Relaxed structures from a DFT study of B at the coincidence interface of Rh(111) with Ta-terminated WC-type TaN(0001)

They can include metastable forms and reference structures, such as a clean host or a free molecule. Learned potentials proposed many of the starting structures, and made any amorphous part.

A slab (BN39Rh95Ta52, net moment 5.8 μB), relaxed in r2SCAN with the first 42 atoms held:
187
Lattice="10.7495 0 0 -5.3747 9.3093 0 0 0 34.85" pbc="T T F"
N 0.803 2.876 13.643
N 3.677 3.555 13.647
N -1.272 5.027 13.647
N 1.627 5.719 13.626
N 4.501 6.427 13.643
N -0.423 7.855 13.643
N 2.477 8.576 13.647
N 10.725 0.002 13.669
N 2.876 0.699 13.669
N 5.783 1.403 13.678
N 8.663 2.167 13.678
N 6.561 4.279 13.678
N -3.345 7.148 13.669
Ta 4.581 0.181 15.133
Ta 7.5 0.917 15.143
Ta -0.427 1.738 15.133
Ta 2.408 2.373 15.134
Ta 5.281 3.034 15.143
Ta 8.224 3.897 15.143
Ta 0.376 4.587 15.11
Ta 3.234 5.202 15.11
Ta 6.103 5.931 15.133
Ta -1.661 6.716 15.134
Ta 1.272 7.369 15.11
Ta 4.135 8.069 15.134
Ta -3.747 8.822 15.115
Rh 1.627 5.719 17.247
Rh 1.612 1.021 17.314
Rh 0.365 3.272 17.317
Rh 3.107 3.513 17.302
Rh -1.023 5.542 17.302
Rh 4.377 5.85 17.317
Rh 0.139 8.036 17.317
Rh -2.434 8.082 17.314
Rh 2.798 8.104 17.302
Rh 5.704 8.055 17.314
Rh 9.627 0.943 17.37
Rh 4.24 1.18 17.37
Rh 7.139 5.726 17.37
Rh 6.875 1.106 17.512
Rh 8.373 3.261 17.512
Rh 5.757 3.482 17.512
Ta 4.521 0.229 6.504
Ta 7.415 0.946 6.505
Ta -0.44 1.661 6.504
Ta 2.454 2.376 6.503
Ta 5.349 3.093 6.505
Ta 8.241 3.809 6.505
Ta 0.386 4.525 6.5
Ta 3.282 5.241 6.5
Ta 6.175 5.957 6.504
Ta -1.681 6.674 6.503
Ta 1.214 7.391 6.5
Ta 4.108 8.107 6.503
Ta -3.748 8.822 6.505
N 2.868 0.705 7.97
N 5.762 1.422 7.971
N 8.656 2.139 7.971
N 0.8 2.854 7.968
N 3.695 3.569 7.968
N 6.588 4.287 7.971
N -1.269 5.003 7.968
N 1.627 5.719 7.964
N 4.522 6.436 7.968
N -3.335 7.152 7.97
N -0.441 7.868 7.968
N 2.455 8.585 7.968
N 5.349 9.301 7.97
Ta 4.522 0.228 9.37
Ta 7.417 0.946 9.371
Ta -0.44 1.663 9.37
Ta 2.455 2.376 9.367
Ta 5.348 3.092 9.371
Ta 8.241 3.81 9.371
Ta 0.386 4.526 9.363
Ta 3.281 5.241 9.363
Ta 6.174 5.957 9.37
Ta -1.682 6.674 9.367
Ta 1.215 7.391 9.363
Ta 4.109 8.107 9.367
Ta -3.748 8.822 9.37
N 2.87 0.704 10.811
N 5.765 1.421 10.812
N 8.655 2.143 10.812
N 0.8 2.855 10.804
N 3.696 3.566 10.805
N 6.585 4.285 10.812
N -1.272 5.005 10.805
N 1.627 5.719 10.796
N 4.521 6.435 10.804
N -3.337 7.151 10.811
N -0.44 7.867 10.804
N 2.458 8.588 10.805
N 5.349 9.303 10.81
Ta -0.439 1.67 12.25
Ta 2.456 2.373 12.246
Ta 0.384 4.53 12.235
Ta 3.279 5.237 12.235
Ta -1.685 6.675 12.246
Ta 1.219 7.391 12.235
Ta 4.111 8.11 12.246
Ta 4.528 0.224 12.25
Ta 7.423 0.948 12.256
Ta 5.347 3.086 12.256
Ta 8.236 3.815 12.256
Ta 6.167 5.955 12.25
Ta -3.748 8.822 12.251
Rh 0.275 0.277 19.592
Rh 2.965 0.302 19.59
Rh 5.602 0.265 19.641
Rh 8.289 0.278 19.634
Rh -1.012 2.58 19.641
Rh 1.667 2.637 19.599
Rh 4.333 2.672 19.632
Rh -2.364 4.901 19.634
Rh 0.313 4.921 19.601
Rh 2.975 4.982 19.599
Rh 5.666 5.005 19.64
Rh -1.063 7.226 19.598
Rh -3.733 7.271 19.591
Rh 1.591 7.257 19.6
Rh 4.276 7.297 19.599
Rh 7.001 2.618 19.714
Rh 0.305 1.827 21.801
Rh 2.976 1.845 21.8
Rh 5.649 1.844 21.829
Rh 8.354 1.826 21.839
Rh -1.042 4.149 21.813
Rh 1.642 4.166 21.797
Rh 4.322 4.194 21.809
Rh 7.01 4.174 21.829
Rh -2.405 6.491 21.802
Rh 0.273 6.484 21.797
Rh 2.964 6.51 21.796
Rh 5.658 6.52 21.8
Rh -3.749 8.824 21.795
Rh -1.084 8.813 21.8
Rh 1.599 8.816 21.813
Rh 4.31 8.824 21.802
Rh 1.631 1.06 24.016
Rh 4.323 1.06 23.989
Rh 7 1.06 24.02
Rh 9.697 1.065 24.003
Rh 0.292 3.393 24.003
Rh 2.973 3.392 24.003
Rh 5.652 3.398 24.019
Rh 8.351 3.394 24.02
Rh -1.064 5.722 24.01
Rh 1.627 5.72 23.995
Rh 4.314 5.729 24.004
Rh 7.004 5.715 23.989
Rh -2.407 8.046 24.005
Rh 0.273 8.044 24.013
Rh 2.968 8.047 24.001
Rh 5.662 8.052 24.016
Rh 0.283 0.291 26.231
Rh 2.937 0.319 26.218
Rh 5.655 0.291 26.187
Rh 8.352 0.293 26.177
Rh -1.058 2.611 26.177
Rh 1.622 2.621 26.193
Rh 4.31 2.608 26.179
Rh 7 2.618 26.189
Rh -2.409 4.945 26.185
Rh 2.969 4.947 26.178
Rh 0.276 4.951 26.188
Rh 5.662 4.953 26.179
Rh -3.792 7.287 26.218
Rh -1.066 7.271 26.192
Rh 1.616 7.274 26.189
Rh 4.306 7.28 26.192
B -2.862 8.313 27.743
Rh 5.659 1.838 28.339
Rh 8.355 1.84 28.338
Rh 0.282 1.862 28.332
Rh 2.985 1.89 28.347
Rh -1.035 4.141 28.338
Rh 1.631 4.175 28.344
Rh 4.317 4.169 28.34
Rh 7.003 4.17 28.338
Rh 2.968 6.496 28.344
Rh 5.62 6.462 28.347
Rh 1.666 8.818 28.339
Rh 4.299 8.822 28.333
Rh -2.41 6.437 28.417
Rh 0.293 6.489 28.352
Rh -1.009 8.856 28.416

A slab (BN39Rh96Ta52, net moment 3.3 μB), relaxed in r2SCAN with the first 42 atoms held:
188
Lattice="10.7495 0 0 -5.3747 9.3093 0 0 0 34.85" pbc="T T F"
N 0.803 2.876 13.643
N 3.677 3.555 13.647
N -1.272 5.027 13.647
N 1.627 5.719 13.626
N 4.501 6.427 13.643
N -0.423 7.855 13.643
N 2.477 8.576 13.647
N 10.725 0.002 13.669
N 2.876 0.699 13.669
N 5.783 1.403 13.678
N 8.663 2.167 13.678
N 6.561 4.279 13.678
N -3.345 7.148 13.669
Ta 4.581 0.181 15.133
Ta 7.5 0.917 15.143
Ta -0.427 1.738 15.133
Ta 2.408 2.373 15.134
Ta 5.281 3.034 15.143
Ta 8.224 3.897 15.143
Ta 0.376 4.587 15.11
Ta 3.234 5.202 15.11
Ta 6.103 5.931 15.133
Ta -1.661 6.716 15.134
Ta 1.272 7.369 15.11
Ta 4.135 8.069 15.134
Ta -3.747 8.822 15.115
Rh 1.627 5.719 17.247
Rh 1.612 1.021 17.314
Rh 0.365 3.272 17.317
Rh 3.107 3.513 17.302
Rh -1.023 5.542 17.302
Rh 4.377 5.85 17.317
Rh 0.139 8.036 17.317
Rh -2.434 8.082 17.314
Rh 2.798 8.104 17.302
Rh 5.704 8.055 17.314
Rh 9.627 0.943 17.37
Rh 4.24 1.18 17.37
Rh 7.139 5.726 17.37
Rh 6.875 1.106 17.512
Rh 8.373 3.261 17.512
Rh 5.757 3.482 17.512
Ta 4.521 0.229 6.504
Ta 7.415 0.946 6.505
Ta -0.44 1.661 6.504
Ta 2.454 2.376 6.503
Ta 5.349 3.093 6.505
Ta 8.241 3.809 6.505
Ta 0.386 4.525 6.5
Ta 3.281 5.241 6.5
Ta 6.175 5.957 6.504
Ta -1.681 6.674 6.503
Ta 1.214 7.391 6.5
Ta 4.108 8.107 6.503
Ta -3.748 8.822 6.505
N 2.868 0.705 7.97
N 5.762 1.422 7.971
N 8.656 2.139 7.971
N 0.8 2.854 7.968
N 3.695 3.569 7.968
N 6.588 4.287 7.971
N -1.269 5.003 7.968
N 1.627 5.719 7.964
N 4.522 6.436 7.968
N -3.335 7.152 7.97
N -0.441 7.868 7.968
N 2.455 8.585 7.968
N 5.349 9.301 7.97
Ta 4.522 0.228 9.37
Ta 7.417 0.946 9.371
Ta -0.44 1.663 9.37
Ta 2.455 2.376 9.367
Ta 5.348 3.092 9.371
Ta 8.241 3.81 9.371
Ta 0.386 4.526 9.363
Ta 3.281 5.241 9.363
Ta 6.174 5.957 9.37
Ta -1.682 6.674 9.367
Ta 1.215 7.391 9.363
Ta 4.109 8.107 9.367
Ta -3.748 8.822 9.37
N 2.87 0.704 10.811
N 5.765 1.421 10.812
N 8.655 2.143 10.812
N 0.8 2.855 10.804
N 3.696 3.566 10.805
N 6.585 4.285 10.812
N -1.272 5.005 10.805
N 1.627 5.719 10.796
N 4.521 6.435 10.804
N -3.337 7.151 10.811
N -0.44 7.867 10.804
N 2.458 8.588 10.805
N 5.349 9.303 10.81
Ta -0.439 1.67 12.25
Ta 2.456 2.373 12.246
Ta 0.384 4.53 12.235
Ta 3.279 5.237 12.235
Ta -1.685 6.675 12.246
Ta 1.219 7.391 12.235
Ta 4.111 8.11 12.246
Ta 4.528 0.224 12.25
Ta 7.423 0.948 12.256
Ta 5.347 3.086 12.256
Ta 8.236 3.815 12.256
Ta 6.167 5.955 12.25
Ta -3.748 8.822 12.251
Rh 0.277 0.277 19.592
Rh 2.966 0.301 19.591
Rh 5.603 0.266 19.641
Rh 8.291 0.279 19.636
Rh -1.013 2.578 19.643
Rh 1.668 2.635 19.599
Rh 4.335 2.671 19.632
Rh -2.365 4.9 19.635
Rh 0.314 4.919 19.6
Rh 2.976 4.981 19.6
Rh 5.668 5.004 19.639
Rh -1.063 7.226 19.601
Rh -3.731 7.271 19.592
Rh 1.592 7.257 19.6
Rh 4.277 7.297 19.599
Rh 7.005 2.615 19.706
Rh 0.31 1.826 21.801
Rh 2.979 1.844 21.801
Rh 5.641 1.842 21.829
Rh 8.35 1.829 21.834
Rh -1.038 4.154 21.812
Rh 1.645 4.166 21.797
Rh 4.324 4.194 21.809
Rh 7.008 4.183 21.829
Rh -2.402 6.492 21.806
Rh 0.275 6.483 21.798
Rh 2.967 6.509 21.796
Rh 5.662 6.519 21.801
Rh -3.743 8.821 21.795
Rh -1.082 8.812 21.806
Rh 1.598 8.811 21.811
Rh 4.313 8.821 21.802
Rh 1.633 1.063 24.016
Rh 4.314 1.058 24.015
Rh 7.011 1.065 23.992
Rh 9.697 1.067 23.992
Rh 0.296 3.392 24.006
Rh 2.977 3.393 24.005
Rh 5.659 3.397 24.012
Rh 8.355 3.384 23.993
Rh -1.057 5.716 24.009
Rh 1.63 5.72 23.998
Rh 4.316 5.728 24.006
Rh 7.004 5.727 24.015
Rh -2.403 8.045 24.024
Rh 0.283 8.042 24.01
Rh 2.972 8.047 24.003
Rh 5.662 8.051 24.015
Rh 0.284 0.292 26.178
Rh 2.973 0.28 26.21
Rh 5.665 0.29 26.17
Rh 8.349 0.292 26.18
Rh -1.058 2.616 26.181
Rh 1.633 2.61 26.189
Rh 4.315 2.609 26.188
Rh 7.006 2.615 26.18
Rh -2.402 4.939 26.17
Rh 0.282 4.948 26.188
Rh 2.973 4.945 26.177
Rh 5.664 4.949 26.188
Rh -3.741 7.276 26.211
Rh -1.067 7.274 26.205
Rh 1.622 7.273 26.188
Rh 4.321 7.277 26.19
Rh 0.287 1.846 28.339
Rh 5.669 1.845 28.337
Rh 8.353 1.842 28.333
Rh -1.052 4.163 28.337
Rh 1.636 4.169 28.334
Rh 4.322 4.169 28.335
Rh 7.006 4.163 28.336
Rh 0.321 6.476 28.348
Rh 2.976 6.497 28.334
Rh 1.639 8.823 28.337
Rh 4.317 8.828 28.34
Rh 2.98 1.878 28.353
Rh -2.399 6.415 28.448
Rh 5.631 6.478 28.352
Rh -0.983 8.863 28.446
Rh -3.809 8.864 28.455
B -2.392 8.046 29.538

A slab (N39Rh96Ta52, net moment 5.8 μB), relaxed in r2SCAN with the first 42 atoms held:
187
Lattice="10.7495 0 0 -5.3747 9.3093 0 0 0 34.85" pbc="T T F"
N 0.803 2.876 13.643
N 3.677 3.555 13.647
N -1.272 5.027 13.647
N 1.627 5.719 13.626
N 4.501 6.427 13.643
N -0.423 7.855 13.643
N 2.477 8.576 13.647
N 10.725 0.002 13.669
N 2.876 0.699 13.669
N 5.783 1.403 13.678
N 8.663 2.167 13.678
N 6.561 4.279 13.678
N -3.345 7.148 13.669
Ta 4.581 0.181 15.133
Ta 7.5 0.917 15.143
Ta -0.427 1.738 15.133
Ta 2.408 2.373 15.134
Ta 5.281 3.034 15.143
Ta 8.224 3.897 15.143
Ta 0.376 4.587 15.11
Ta 3.234 5.202 15.11
Ta 6.103 5.931 15.133
Ta -1.661 6.716 15.134
Ta 1.272 7.369 15.11
Ta 4.135 8.069 15.134
Ta -3.747 8.822 15.115
Rh 1.627 5.719 17.247
Rh 1.612 1.021 17.314
Rh 0.365 3.272 17.317
Rh 3.107 3.513 17.302
Rh -1.023 5.542 17.302
Rh 4.377 5.85 17.317
Rh 0.139 8.036 17.317
Rh -2.434 8.082 17.314
Rh 2.798 8.104 17.302
Rh 5.704 8.055 17.314
Rh 9.627 0.943 17.37
Rh 4.24 1.18 17.37
Rh 7.139 5.726 17.37
Rh 6.875 1.106 17.512
Rh 8.373 3.261 17.512
Rh 5.757 3.482 17.512
Ta 4.521 0.229 6.504
Ta 7.416 0.946 6.505
Ta -0.441 1.661 6.504
Ta 2.454 2.377 6.503
Ta 5.348 3.093 6.505
Ta 8.241 3.809 6.505
Ta 0.386 4.525 6.5
Ta 3.281 5.241 6.5
Ta 6.175 5.957 6.504
Ta -1.681 6.674 6.503
Ta 1.213 7.391 6.5
Ta 4.108 8.107 6.503
Ta -3.748 8.822 6.505
N 2.868 0.705 7.97
N 5.762 1.422 7.971
N 8.656 2.139 7.971
N 0.8 2.854 7.968
N 3.695 3.569 7.968
N 6.588 4.287 7.971
N -1.269 5.003 7.968
N 1.627 5.719 7.964
N 4.522 6.436 7.968
N -3.335 7.152 7.97
N -0.441 7.868 7.968
N 2.455 8.585 7.968
N 5.349 9.301 7.97
Ta 4.522 0.228 9.37
Ta 7.417 0.946 9.371
Ta -0.44 1.663 9.37
Ta 2.455 2.376 9.367
Ta 5.348 3.092 9.371
Ta 8.241 3.81 9.371
Ta 0.386 4.526 9.363
Ta 3.281 5.241 9.363
Ta 6.174 5.957 9.37
Ta -1.682 6.674 9.367
Ta 1.215 7.391 9.363
Ta 4.109 8.107 9.367
Ta -3.748 8.822 9.37
N 2.87 0.704 10.811
N 5.765 1.421 10.812
N 8.655 2.143 10.812
N 0.8 2.855 10.804
N 3.696 3.566 10.805
N 6.585 4.285 10.812
N -1.272 5.005 10.805
N 1.627 5.719 10.796
N 4.521 6.435 10.804
N -3.337 7.151 10.811
N -0.44 7.867 10.804
N 2.458 8.588 10.805
N 5.349 9.303 10.811
Ta -0.439 1.67 12.25
Ta 2.456 2.373 12.246
Ta 0.384 4.53 12.235
Ta 3.279 5.237 12.235
Ta -1.685 6.675 12.246
Ta 1.219 7.391 12.235
Ta 4.111 8.11 12.246
Ta 4.528 0.224 12.25
Ta 7.423 0.948 12.256
Ta 5.347 3.086 12.256
Ta 8.236 3.815 12.256
Ta 6.167 5.955 12.25
Ta -3.748 8.822 12.251
Rh 0.276 0.277 19.592
Rh 2.966 0.302 19.591
Rh 5.604 0.266 19.64
Rh 8.291 0.278 19.634
Rh -1.01 2.58 19.64
Rh 1.669 2.636 19.6
Rh 4.334 2.671 19.633
Rh -2.364 4.9 19.634
Rh 0.315 4.92 19.601
Rh 2.977 4.982 19.601
Rh 5.668 5.004 19.641
Rh -1.062 7.226 19.601
Rh -3.732 7.27 19.592
Rh 1.592 7.257 19.601
Rh 4.278 7.297 19.6
Rh 7.003 2.616 19.703
Rh 0.304 1.826 21.802
Rh 2.979 1.844 21.803
Rh 5.648 1.843 21.83
Rh 8.351 1.829 21.829
Rh -1.04 4.147 21.812
Rh 1.645 4.165 21.799
Rh 4.325 4.193 21.812
Rh 7.011 4.176 21.83
Rh -2.403 6.488 21.803
Rh 0.275 6.483 21.799
Rh 2.967 6.51 21.799
Rh 5.662 6.518 21.802
Rh -3.746 8.823 21.792
Rh -1.08 8.813 21.802
Rh 1.602 8.818 21.812
Rh 4.309 8.826 21.802
Rh 1.635 1.063 24.012
Rh 4.313 1.058 24.011
Rh 7.003 1.061 24.013
Rh 9.702 1.063 24.01
Rh 0.296 3.392 24.007
Rh 2.977 3.394 24.005
Rh 5.66 3.396 24.013
Rh 8.354 3.392 24.013
Rh -1.056 5.717 24.005
Rh 1.63 5.72 23.997
Rh 4.314 5.727 24.007
Rh 7.002 5.727 24.011
Rh -2.403 8.044 24.012
Rh 0.283 8.04 24.007
Rh 2.972 8.048 24.005
Rh 5.661 8.051 24.012
Rh 0.287 0.29 26.194
Rh 2.972 0.287 26.194
Rh 5.659 0.288 26.188
Rh 8.349 0.289 26.187
Rh -1.056 2.616 26.187
Rh 1.632 2.615 26.189
Rh 4.316 2.615 26.187
Rh 7.004 2.617 26.187
Rh -2.403 4.946 26.187
Rh 0.286 4.943 26.187
Rh 2.972 4.945 26.186
Rh 5.659 4.946 26.188
Rh -3.748 7.272 26.194
Rh -1.061 7.269 26.19
Rh 1.627 7.27 26.187
Rh 4.315 7.274 26.19
Rh 0.291 1.842 28.344
Rh 2.98 1.84 28.345
Rh 5.665 1.839 28.341
Rh 8.352 1.842 28.341
Rh -1.054 4.167 28.341
Rh 1.635 4.168 28.34
Rh 4.321 4.169 28.341
Rh 7.007 4.168 28.342
Rh -2.4 6.494 28.346
Rh 0.289 6.494 28.34
Rh 2.976 6.496 28.34
Rh 5.662 6.496 28.345
Rh -3.742 8.823 28.349
Rh -1.053 8.82 28.345
Rh 1.632 8.822 28.341
Rh 4.32 8.825 28.345
